Relaxed structures from a DFT study of HCHO adsorbed on Ir(111) precovered with 1.9 (MeCp) per nm²

They can include metastable forms and reference structures, such as a clean host or a free molecule. Learned potentials proposed many of the starting structures, and made any amorphous part.

A slab (C18H21Ir150), relaxed in rev-vdW-DF2 with the first 100 atoms held:
189
Lattice="13.643 0 0 -6.8215 11.8152 0 0 0 30" pbc="T T F"
Ir 1.364 0.788 6
Ir 4.093 0.788 6
Ir 6.821 0.788 6
Ir 9.55 0.788 6
Ir 12.279 0.788 6
Ir 0 3.151 6
Ir 2.729 3.151 6
Ir 5.457 3.151 6
Ir 8.186 3.151 6
Ir 10.914 3.151 6
Ir -1.364 5.514 6
Ir 1.364 5.514 6
Ir 4.093 5.514 6
Ir 6.822 5.514 6
Ir 9.55 5.514 6
Ir -2.729 7.877 6
Ir 0 7.877 6
Ir 2.729 7.877 6
Ir 5.457 7.877 6
Ir 8.186 7.877 6
Ir -4.093 10.24 6
Ir -1.364 10.24 6
Ir 1.364 10.24 6
Ir 4.093 10.24 6
Ir 6.822 10.24 6
Ir 0 0 8.228
Ir 2.729 0 8.228
Ir 5.457 0 8.228
Ir 8.186 0 8.228
Ir 10.914 0 8.228
Ir -1.364 2.363 8.228
Ir 1.364 2.363 8.228
Ir 4.093 2.363 8.228
Ir 6.822 2.363 8.228
Ir 9.55 2.363 8.228
Ir -2.729 4.726 8.228
Ir 0 4.726 8.228
Ir 2.729 4.726 8.228
Ir 5.457 4.726 8.228
Ir 8.186 4.726 8.228
Ir -4.093 7.089 8.228
Ir -1.364 7.089 8.228
Ir 1.364 7.089 8.228
Ir 4.093 7.089 8.228
Ir 6.821 7.089 8.228
Ir -5.457 9.452 8.228
Ir -2.729 9.452 8.228
Ir 0 9.452 8.228
Ir 2.729 9.452 8.228
Ir 5.457 9.452 8.228
Ir 0 1.575 10.456
Ir 2.729 1.575 10.456
Ir 5.457 1.575 10.456
Ir 8.186 1.575 10.456
Ir 10.914 1.575 10.456
Ir -1.364 3.938 10.456
Ir 1.364 3.938 10.456
Ir 4.093 3.938 10.456
Ir 6.822 3.938 10.456
Ir 9.55 3.938 10.456
Ir -2.729 6.301 10.456
Ir 0 6.301 10.456
Ir 2.729 6.301 10.456
Ir 5.457 6.301 10.456
Ir 8.186 6.301 10.456
Ir -4.093 8.665 10.456
Ir -1.364 8.665 10.456
Ir 1.364 8.665 10.456
Ir 4.093 8.665 10.456
Ir 6.821 8.665 10.456
Ir -5.457 11.027 10.456
Ir -2.729 11.027 10.456
Ir 0 11.027 10.456
Ir 2.729 11.027 10.456
Ir 5.457 11.027 10.456
Ir 1.364 0.788 12.684
Ir 4.093 0.788 12.684
Ir 6.821 0.788 12.684
Ir 9.55 0.788 12.684
Ir 12.279 0.788 12.684
Ir 0 3.151 12.684
Ir 2.729 3.151 12.684
Ir 5.457 3.151 12.684
Ir 8.186 3.151 12.684
Ir 10.914 3.151 12.684
Ir -1.364 5.514 12.684
Ir 1.364 5.514 12.684
Ir 4.093 5.514 12.684
Ir 6.822 5.514 12.684
Ir 9.55 5.514 12.684
Ir -2.729 7.877 12.684
Ir 0 7.877 12.684
Ir 2.729 7.877 12.684
Ir 5.457 7.877 12.684
Ir 8.186 7.877 12.684
Ir -4.093 10.24 12.684
Ir -1.364 10.24 12.684
Ir 1.364 10.24 12.684
Ir 4.093 10.24 12.684
Ir 6.822 10.24 12.684
Ir -0.002 0.008 14.906
Ir 10.913 0.011 14.908
Ir -1.368 2.367 14.912
Ir 1.353 2.359 14.905
Ir 4.089 2.363 14.891
Ir 6.821 2.363 14.891
Ir 9.567 2.356 14.904
Ir -2.715 4.721 14.911
Ir -0.013 4.723 14.913
Ir 2.721 4.741 14.914
Ir 5.451 4.739 14.898
Ir 8.188 4.729 14.893
Ir -4.097 7.108 14.914
Ir -1.365 7.095 14.903
Ir 1.379 7.082 14.91
Ir 4.088 7.093 14.914
Ir 6.814 7.093 14.898
Ir -5.448 9.445 14.909
Ir -0.009 9.447 14.905
Ir 2.744 9.443 14.909
Ir -2.734 9.454 14.912
Ir 5.442 9.451 14.915
Ir -4.083 11.806 14.903
Ir -1.381 11.809 14.909
Ir 1.366 11.813 14.893
Ir 9.509 3.954 17.043
Ir 1.34 8.684 17.049
Ir -5.479 11.043 17.044
Ir 2.736 1.59 17.065
Ir 5.46 1.601 17.08
Ir 8.164 1.571 17.07
Ir 1.379 3.938 17.061
Ir 4.093 3.902 17.056
Ir 6.825 3.933 17.074
Ir -2.731 6.29 17.053
Ir -0.011 6.31 17.068
Ir 5.484 6.286 17.148
Ir 8.174 6.283 17.071
Ir 6.829 8.673 17.052
Ir 0.028 11.05 17.054
Ir 2.703 11.04 17.071
Ir 5.459 11.017 17.058
Ir 0.023 1.562 17.168
Ir -1.341 8.651 17.155
Ir 10.887 1.559 17.266
Ir -1.362 3.967 17.272
Ir 2.714 6.281 17.27
Ir -4.117 8.647 17.275
Ir 4.097 8.688 17.278
Ir -2.717 11.059 17.263
C -0.494 1.855 19.219
C 5.016 6.568 19.211
C -1.839 8.935 19.211
C 11.753 1.294 19.261
C 10.787 2.359 19.303
C -0.705 3.344 19.263
C 11.533 3.649 19.305
C 3.629 5.992 19.257
C 2.651 7.044 19.313
C 4.79 8.054 19.261
C 3.381 8.344 19.314
C -3.239 8.384 19.259
C -4.195 9.459 19.308
C -2.036 10.425 19.253
C -3.437 10.742 19.305
H 11.571 0.3 19.674
H 9.79 2.272 19.737
H 0.067 3.996 19.68
H -2.534 4.551 19.747
H 3.463 4.988 19.655
H -3.428 7.393 19.679
H 5.557 8.714 19.674
H -1.256 11.074 19.656
H -3.842 11.651 19.749
H 1.665 6.942 19.767
H 2.953 9.242 19.763
H -5.186 9.381 19.756
H 7.014 6.456 20.043
H 0.579 0.195 20.098
H 1.485 1.729 20.092
H 6.137 4.913 20.051
H -0.744 7.274 20.069
H 0.137 8.824 20.084
C 0.486 1.284 20.225
C 6.023 5.999 20.191
C -0.854 8.362 20.21
H 5.698 6.189 21.232
H -1.198 8.549 21.245
H 0.145 1.488 21.258

A slab (C18H21Ir150), relaxed in rev-vdW-DF2 with the first 100 atoms held:
189
Lattice="13.643 0 0 -6.8215 11.8152 0 0 0 30" pbc="T T F"
Ir 1.364 0.788 6
Ir 4.093 0.788 6
Ir 6.821 0.788 6
Ir 9.55 0.788 6
Ir 12.279 0.788 6
Ir 0 3.151 6
Ir 2.729 3.151 6
Ir 5.457 3.151 6
Ir 8.186 3.151 6
Ir 10.914 3.151 6
Ir -1.364 5.514 6
Ir 1.364 5.514 6
Ir 4.093 5.514 6
Ir 6.822 5.514 6
Ir 9.55 5.514 6
Ir -2.729 7.877 6
Ir 0 7.877 6
Ir 2.729 7.877 6
Ir 5.457 7.877 6
Ir 8.186 7.877 6
Ir -4.093 10.24 6
Ir -1.364 10.24 6
Ir 1.364 10.24 6
Ir 4.093 10.24 6
Ir 6.822 10.24 6
Ir 0 0 8.228
Ir 2.729 0 8.228
Ir 5.457 0 8.228
Ir 8.186 0 8.228
Ir 10.914 0 8.228
Ir -1.364 2.363 8.228
Ir 1.364 2.363 8.228
Ir 4.093 2.363 8.228
Ir 6.822 2.363 8.228
Ir 9.55 2.363 8.228
Ir -2.729 4.726 8.228
Ir 0 4.726 8.228
Ir 2.729 4.726 8.228
Ir 5.457 4.726 8.228
Ir 8.186 4.726 8.228
Ir -4.093 7.089 8.228
Ir -1.364 7.089 8.228
Ir 1.364 7.089 8.228
Ir 4.093 7.089 8.228
Ir 6.821 7.089 8.228
Ir -5.457 9.452 8.228
Ir -2.729 9.452 8.228
Ir 0 9.452 8.228
Ir 2.729 9.452 8.228
Ir 5.457 9.452 8.228
Ir 0 1.575 10.456
Ir 2.729 1.575 10.456
Ir 5.457 1.575 10.456
Ir 8.186 1.575 10.456
Ir 10.914 1.575 10.456
Ir -1.364 3.938 10.456
Ir 1.364 3.938 10.456
Ir 4.093 3.938 10.456
Ir 6.822 3.938 10.456
Ir 9.55 3.938 10.456
Ir -2.729 6.301 10.456
Ir 0 6.301 10.456
Ir 2.729 6.301 10.456
Ir 5.457 6.301 10.456
Ir 8.186 6.301 10.456
Ir -4.093 8.665 10.456
Ir -1.364 8.665 10.456
Ir 1.364 8.665 10.456
Ir 4.093 8.665 10.456
Ir 6.821 8.665 10.456
Ir -5.457 11.027 10.456
Ir -2.729 11.027 10.456
Ir 0 11.027 10.456
Ir 2.729 11.027 10.456
Ir 5.457 11.027 10.456
Ir 1.364 0.788 12.684
Ir 4.093 0.788 12.684
Ir 6.821 0.788 12.684
Ir 9.55 0.788 12.684
Ir 12.279 0.788 12.684
Ir 0 3.151 12.684
Ir 2.729 3.151 12.684
Ir 5.457 3.151 12.684
Ir 8.186 3.151 12.684
Ir 10.914 3.151 12.684
Ir -1.364 5.514 12.684
Ir 1.364 5.514 12.684
Ir 4.093 5.514 12.684
Ir 6.822 5.514 12.684
Ir 9.55 5.514 12.684
Ir -2.729 7.877 12.684
Ir 0 7.877 12.684
Ir 2.729 7.877 12.684
Ir 5.457 7.877 12.684
Ir 8.186 7.877 12.684
Ir -4.093 10.24 12.684
Ir -1.364 10.24 12.684
Ir 1.364 10.24 12.684
Ir 4.093 10.24 12.684
Ir 6.822 10.24 12.684
Ir 2.727 0.004 14.913
Ir 8.182 0.012 14.912
Ir 10.913 0.011 14.905
Ir 1.376 2.359 14.907
Ir 4.075 2.357 14.917
Ir 6.834 2.353 14.91
Ir 9.546 2.364 14.912
Ir 12.272 2.361 14.905
Ir 0.001 4.733 14.903
Ir 2.729 4.738 14.908
Ir 5.456 4.724 14.894
Ir 8.201 4.716 14.903
Ir 10.903 4.721 14.909
Ir -4.089 7.089 14.892
Ir -1.354 7.085 14.904
Ir 1.365 7.092 14.915
Ir 4.074 7.084 14.902
Ir 6.822 7.089 14.893
Ir 0.017 9.447 14.916
Ir 2.716 9.447 14.908
Ir -5.457 9.471 14.91
Ir -2.729 9.462 14.903
Ir 5.455 9.456 14.893
Ir -6.806 11.814 14.902
Ir -1.37 11.813 14.903
Ir -0.022 1.59 17.045
Ir 6.793 3.965 17.044
Ir 4.127 8.685 17.047
Ir 5.467 1.584 17.055
Ir -1.344 3.947 17.055
Ir 1.36 3.927 17.051
Ir 4.113 3.953 17.073
Ir -2.738 6.321 17.074
Ir 5.476 6.295 17.07
Ir 8.18 6.323 17.07
Ir -4.095 8.627 17.056
Ir 6.803 8.649 17.078
Ir -1.392 8.672 17.056
Ir -0.012 11.031 17.071
Ir 2.735 11.017 17.056
Ir 5.448 11.013 17.064
Ir 10.941 1.564 17.164
Ir -0.024 6.287 17.163
Ir -2.706 11.014 17.154
Ir 2.736 1.599 17.276
Ir 8.165 1.557 17.27
Ir 9.555 3.97 17.264
Ir 2.749 6.282 17.267
Ir 1.354 8.687 17.27
Ir -5.478 11.002 17.263
C 10.429 1.865 19.216
C 0.485 6.575 19.219
C -3.197 11.299 19.211
C 3.402 0.972 19.261
C 1.994 1.263 19.309
C 9.037 1.298 19.26
C 8.066 2.359 19.304
C 10.211 3.353 19.258
C 8.806 3.651 19.301
C 1.879 6.011 19.262
C 2.848 7.072 19.305
C 0.7 8.064 19.263
C 2.106 8.363 19.305
C -4.586 10.726 19.254
C -5.561 11.781 19.306
H 8.859 0.303 19.678
H 4.167 1.631 19.679
H 7.073 2.271 19.746
H 10.976 4.012 19.674
H 8.38 4.557 19.735
H 2.061 5.015 19.672
H 3.845 6.982 19.738
H -0.066 8.72 19.681
H 2.535 9.265 19.744
H -4.759 9.725 19.655
H 1.564 2.16 19.756
H -6.55 11.678 19.751
H -1.201 11.148 20.047
H 11.535 0.218 20.083
H 12.406 1.773 20.089
H -0.568 4.91 20.108
H -1.506 6.424 20.064
H -2.141 9.634 20.096
C 11.418 1.304 20.218
C -0.501 6.003 20.219
C -2.207 10.727 20.207
H -2.524 10.953 21.243
H 11.074 1.496 21.253
H -0.179 6.229 21.254

A slab (C18H21Ir150), relaxed in rev-vdW-DF2 with the first 100 atoms held:
189
Lattice="13.643 0 0 -6.8215 11.8152 0 0 0 30" pbc="T T F"
Ir 1.364 0.788 6
Ir 4.093 0.788 6
Ir 6.821 0.788 6
Ir 9.55 0.788 6
Ir 12.279 0.788 6
Ir 0 3.151 6
Ir 2.729 3.151 6
Ir 5.457 3.151 6
Ir 8.186 3.151 6
Ir 10.914 3.151 6
Ir -1.364 5.514 6
Ir 1.364 5.514 6
Ir 4.093 5.514 6
Ir 6.822 5.514 6
Ir 9.55 5.514 6
Ir -2.729 7.877 6
Ir 0 7.877 6
Ir 2.729 7.877 6
Ir 5.457 7.877 6
Ir 8.186 7.877 6
Ir -4.093 10.24 6
Ir -1.364 10.24 6
Ir 1.364 10.24 6
Ir 4.093 10.24 6
Ir 6.822 10.24 6
Ir 0 0 8.228
Ir 2.729 0 8.228
Ir 5.457 0 8.228
Ir 8.186 0 8.228
Ir 10.914 0 8.228
Ir -1.364 2.363 8.228
Ir 1.364 2.363 8.228
Ir 4.093 2.363 8.228
Ir 6.822 2.363 8.228
Ir 9.55 2.363 8.228
Ir -2.729 4.726 8.228
Ir 0 4.726 8.228
Ir 2.729 4.726 8.228
Ir 5.457 4.726 8.228
Ir 8.186 4.726 8.228
Ir -4.093 7.089 8.228
Ir -1.364 7.089 8.228
Ir 1.364 7.089 8.228
Ir 4.093 7.089 8.228
Ir 6.821 7.089 8.228
Ir -5.457 9.452 8.228
Ir -2.729 9.452 8.228
Ir 0 9.452 8.228
Ir 2.729 9.452 8.228
Ir 5.457 9.452 8.228
Ir 0 1.575 10.456
Ir 2.729 1.575 10.456
Ir 5.457 1.575 10.456
Ir 8.186 1.575 10.456
Ir 10.914 1.575 10.456
Ir -1.364 3.938 10.456
Ir 1.364 3.938 10.456
Ir 4.093 3.938 10.456
Ir 6.822 3.938 10.456
Ir 9.55 3.938 10.456
Ir -2.729 6.301 10.456
Ir 0 6.301 10.456
Ir 2.729 6.301 10.456
Ir 5.457 6.301 10.456
Ir 8.186 6.301 10.456
Ir -4.093 8.665 10.456
Ir -1.364 8.665 10.456
Ir 1.364 8.665 10.456
Ir 4.093 8.665 10.456
Ir 6.821 8.665 10.456
Ir -5.457 11.027 10.456
Ir -2.729 11.027 10.456
Ir 0 11.027 10.456
Ir 2.729 11.027 10.456
Ir 5.457 11.027 10.456
Ir 1.364 0.788 12.684
Ir 4.093 0.788 12.684
Ir 6.821 0.788 12.684
Ir 9.55 0.788 12.684
Ir 12.279 0.788 12.684
Ir 0 3.151 12.684
Ir 2.729 3.151 12.684
Ir 5.457 3.151 12.684
Ir 8.186 3.151 12.684
Ir 10.914 3.151 12.684
Ir -1.364 5.514 12.684
Ir 1.364 5.514 12.684
Ir 4.093 5.514 12.684
Ir 6.822 5.514 12.684
Ir 9.55 5.514 12.684
Ir -2.729 7.877 12.684
Ir 0 7.877 12.684
Ir 2.729 7.877 12.684
Ir 5.457 7.877 12.684
Ir 8.186 7.877 12.684
Ir -4.093 10.24 12.684
Ir -1.364 10.24 12.684
Ir 1.364 10.24 12.684
Ir 4.093 10.24 12.684
Ir 6.822 10.24 12.684
Ir -0.006 0.013 14.897
Ir 2.731 0.002 14.893
Ir 10.907 0.015 14.914
Ir 1.357 2.366 14.897
Ir 4.089 2.381 14.915
Ir 6.821 2.368 14.903
Ir 9.564 2.357 14.911
Ir 12.274 2.367 14.913
Ir -2.714 4.717 14.909
Ir -0.015 4.725 14.915
Ir 2.738 4.719 14.909
Ir 5.452 4.727 14.912
Ir 8.177 4.721 14.905
Ir -4.091 7.086 14.892
Ir -1.366 7.101 14.91
Ir 1.362 7.094 14.904
Ir 4.102 7.08 14.901
Ir 6.804 7.083 14.91
Ir -2.707 9.443 14.908
Ir 2.72 9.45 14.903
Ir -5.457 9.452 14.891
Ir -0.003 9.456 14.911
Ir 5.454 9.452 14.891
Ir -1.348 11.809 14.912
Ir 1.352 11.812 14.914
Ir 9.525 3.959 17.049
Ir 2.707 6.316 17.043
Ir -2.765 11.043 17.044
Ir 0.027 1.559 17.147
Ir 2.716 1.556 17.071
Ir 5.456 1.561 17.055
Ir 8.174 1.584 17.069
Ir 1.371 3.947 17.051
Ir -2.753 6.315 17.072
Ir 0 6.292 17.058
Ir 8.214 6.323 17.055
Ir -4.113 8.66 17.066
Ir 1.389 8.652 17.144
Ir 4.102 8.68 17.064
Ir 6.825 8.69 17.08
Ir -5.453 11.021 17.071
Ir 2.744 11.029 17.059
Ir 5.459 10.991 17.056
Ir 6.844 3.927 17.156
Ir 10.9 1.555 17.27
Ir 4.069 3.919 17.273
Ir -1.361 3.962 17.278
Ir 5.468 6.333 17.265
Ir -1.396 8.651 17.299
Ir -0.005 11.052 17.282
C -0.443 1.841 19.21
C 6.338 4.214 19.212
C 0.903 8.947 19.187
C 11.812 1.267 19.257
C 10.836 2.321 19.313
C -0.666 3.328 19.261
C -2.075 3.62 19.313
C 4.941 3.658 19.258
C 3.98 4.729 19.305
C 6.135 5.705 19.256
C 4.732 6.016 19.304
C -0.471 8.366 19.28
C 0.694 10.427 19.271
C -0.714 10.711 19.324
C -1.46 9.412 19.368
H 11.645 0.264 19.655
H 4.755 2.666 19.675
H 0.101 3.987 19.673
H 6.911 6.356 19.663
H 4.319 6.924 19.744
H -0.636 7.366 19.687
H 1.465 11.089 19.671
H 9.85 2.221 19.766
H -2.502 4.518 19.762
H 2.988 4.648 19.75
H 1.682 8.51 19.823
H -1.141 11.61 19.774
H -3.469 10.05 19.872
H 1.555 1.721 20.041
H 0.668 0.183 20.053
H 7.433 2.555 20.071
H 8.313 4.106 20.089
H -3.184 8.304 20.056
C 0.562 1.269 20.191
C 7.322 3.642 20.212
C -2.726 9.297 20.173
H 0.238 1.464 21.231
H 6.976 3.828 21.247
H -2.49 9.453 21.243

A slab (C18H21Ir150), relaxed in rev-vdW-DF2 with the first 100 atoms held:
189
Lattice="13.643 0 0 -6.8215 11.8152 0 0 0 30" pbc="T T F"
Ir 1.364 0.788 6
Ir 4.093 0.788 6
Ir 6.821 0.788 6
Ir 9.55 0.788 6
Ir 12.279 0.788 6
Ir 0 3.151 6
Ir 2.729 3.151 6
Ir 5.457 3.151 6
Ir 8.186 3.151 6
Ir 10.914 3.151 6
Ir -1.364 5.514 6
Ir 1.364 5.514 6
Ir 4.093 5.514 6
Ir 6.822 5.514 6
Ir 9.55 5.514 6
Ir -2.729 7.877 6
Ir 0 7.877 6
Ir 2.729 7.877 6
Ir 5.457 7.877 6
Ir 8.186 7.877 6
Ir -4.093 10.24 6
Ir -1.364 10.24 6
Ir 1.364 10.24 6
Ir 4.093 10.24 6
Ir 6.822 10.24 6
Ir 0 0 8.228
Ir 2.729 0 8.228
Ir 5.457 0 8.228
Ir 8.186 0 8.228
Ir 10.914 0 8.228
Ir -1.364 2.363 8.228
Ir 1.364 2.363 8.228
Ir 4.093 2.363 8.228
Ir 6.822 2.363 8.228
Ir 9.55 2.363 8.228
Ir -2.729 4.726 8.228
Ir 0 4.726 8.228
Ir 2.729 4.726 8.228
Ir 5.457 4.726 8.228
Ir 8.186 4.726 8.228
Ir -4.093 7.089 8.228
Ir -1.364 7.089 8.228
Ir 1.364 7.089 8.228
Ir 4.093 7.089 8.228
Ir 6.821 7.089 8.228
Ir -5.457 9.452 8.228
Ir -2.729 9.452 8.228
Ir 0 9.452 8.228
Ir 2.729 9.452 8.228
Ir 5.457 9.452 8.228
Ir 0 1.575 10.456
Ir 2.729 1.575 10.456
Ir 5.457 1.575 10.456
Ir 8.186 1.575 10.456
Ir 10.914 1.575 10.456
Ir -1.364 3.938 10.456
Ir 1.364 3.938 10.456
Ir 4.093 3.938 10.456
Ir 6.822 3.938 10.456
Ir 9.55 3.938 10.456
Ir -2.729 6.301 10.456
Ir 0 6.301 10.456
Ir 2.729 6.301 10.456
Ir 5.457 6.301 10.456
Ir 8.186 6.301 10.456
Ir -4.093 8.665 10.456
Ir -1.364 8.665 10.456
Ir 1.364 8.665 10.456
Ir 4.093 8.665 10.456
Ir 6.821 8.665 10.456
Ir -5.457 11.027 10.456
Ir -2.729 11.027 10.456
Ir 0 11.027 10.456
Ir 2.729 11.027 10.456
Ir 5.457 11.027 10.456
Ir 1.364 0.788 12.684
Ir 4.093 0.788 12.684
Ir 6.821 0.788 12.684
Ir 9.55 0.788 12.684
Ir 12.279 0.788 12.684
Ir 0 3.151 12.684
Ir 2.729 3.151 12.684
Ir 5.457 3.151 12.684
Ir 8.186 3.151 12.684
Ir 10.914 3.151 12.684
Ir -1.364 5.514 12.684
Ir 1.364 5.514 12.684
Ir 4.093 5.514 12.684
Ir 6.822 5.514 12.684
Ir 9.55 5.514 12.684
Ir -2.729 7.877 12.684
Ir 0 7.877 12.684
Ir 2.729 7.877 12.684
Ir 5.457 7.877 12.684
Ir 8.186 7.877 12.684
Ir -4.093 10.24 12.684
Ir -1.364 10.24 12.684
Ir 1.364 10.24 12.684
Ir 4.093 10.24 12.684
Ir 6.822 10.24 12.684
Ir 0 0 14.889
Ir 5.46 0.002 14.911
Ir 10.91 0 14.89
Ir -1.367 2.373 14.896
Ir 1.367 2.366 14.89
Ir 4.111 2.362 14.922
Ir 6.812 2.355 14.908
Ir 9.542 2.379 14.921
Ir -0.005 4.73 14.896
Ir 2.729 4.748 14.912
Ir 5.457 4.74 14.909
Ir 8.199 4.719 14.909
Ir 10.911 4.728 14.91
Ir -4.072 7.078 14.913
Ir -1.379 7.089 14.919
Ir 1.373 7.076 14.92
Ir 4.095 7.085 14.911
Ir 6.811 7.074 14.92
Ir -5.454 9.448 14.892
Ir 2.728 9.444 14.896
Ir 5.452 9.444 14.896
Ir -2.718 9.453 14.897
Ir 0.007 9.466 14.918
Ir -4.082 11.811 14.897
Ir 1.345 11.804 14.912
Ir 10.917 1.534 17.05
Ir 0.007 1.566 17.074
Ir 2.69 1.591 17.051
Ir 8.199 1.582 17.055
Ir -1.341 3.916 17.133
Ir 1.349 3.92 17.063
Ir 4.092 3.922 17.052
Ir 6.821 3.94 17.062
Ir 0.011 6.305 17.058
Ir 8.171 6.312 17.05
Ir -4.103 8.682 17.064
Ir -1.365 8.653 17.063
Ir 1.354 8.674 17.057
Ir 4.101 8.697 17.131
Ir 6.857 8.69 17.052
Ir -5.471 11.026 17.075
Ir -2.76 11.017 17.131
Ir 2.749 11.025 17.06
Ir 5.46 11.043 17.079
Ir 5.45 1.596 17.281
Ir 9.536 3.925 17.283
Ir -2.726 6.331 17.303
Ir 2.698 6.292 17.301
Ir 5.477 6.298 17.285
Ir 0.02 11.007 17.304
C -1.822 4.177 19.183
C 4.114 8.154 19.183
C -2.298 11.303 19.183
C 4.741 0.966 19.268
C 6.152 1.241 19.327
C 10.434 3.625 19.27
C 9.489 4.708 19.328
C -1.996 5.657 19.278
C 4.819 5.868 19.328
C 5.286 7.227 19.271
C 2.919 7.263 19.277
C -0.93 10.714 19.281
C 3.32 5.881 19.369
C -3.393 6 19.37
C 0.067 11.751 19.372
H 3.973 1.629 19.67
H 10.245 2.628 19.671
H -1.206 6.297 19.679
H 1.97 7.626 19.678
H 6.243 7.562 19.673
H -0.771 9.71 19.681
H 6.582 2.136 19.782
H -1.05 3.71 19.807
H 8.5 4.632 19.784
H 5.379 5.048 19.784
H 4.132 9.055 19.808
H -3.089 10.87 19.808
H 8.918 0.524 19.859
H 2.813 3.829 19.856
H 8.726 7.463 19.861
H 1.488 4.99 20.084
H -3.25 8.033 20.084
H 1.756 10.611 20.084
C 2.575 4.854 20.179
C -3.909 7.158 20.181
C 1.329 11.619 20.181
H 2.85 4.957 21.245
H -3.954 6.869 21.247
H 1.102 11.804 21.247
